Relaxed crystal structures

Rb2SnO2 (P212121), relaxed in PBE:
{"group": "P2_12_12_1", "cell": {"a": 5.895, "b": 7.649, "c": 11.478}, "sites": [["Rb", "4a", -0.0039, 0.1074, 0.4196], ["Rb", "4a", -0.0033, 0.6541, 0.7557], ["Sn", "4a", -0.0036, 0.6094, 0.4437], ["O", "4a", -0.0118, 0.4178, 0.5659], ["O", "4a", 0.1567, 0.8042, 0.5458]]}

Cs4SnO4 (C2/c), relaxed in PBE:
{"group": "C2/c", "cell": {"a": 7.529, "b": 13.459, "c": 10.257, "beta": 108}, "sites": [["Cs", "8f", 0.1255, 0.117, 0.4537], ["Cs", "8f", 0.2152, 0.3616, 0.137], ["Sn", "4e", 0, 0.6254, 0.25], ["O", "8f", 0.0601, 0.2822, 0.6154], ["O", "8f", 0.222, 0.4582, 0.8449]]}

Cs2Sn2O3 (R-3m), relaxed in PBE:
{"group": "R-3m", "cell": {"a": 6.361, "c": 16.598}, "sites": [["Cs", "3a", 0, 0, 0], ["Cs", "3b", 0, 0, 0.5], ["Sn", "6c", 0, 0, 0.2274], ["O", "9d", 0.5, 0, 0.5]]}

Rb4SnO4 (P-421c), relaxed in PBE:
{"group": "P-42_1c", "cell": {"a": 7.939, "c": 6.784}, "sites": [["Rb", "8e", 0.4004, 0.2064, -0.0399], ["Sn", "2a", 0, 0, 0], ["O", "8e", 0.068, 0.1988, 0.1646]]}
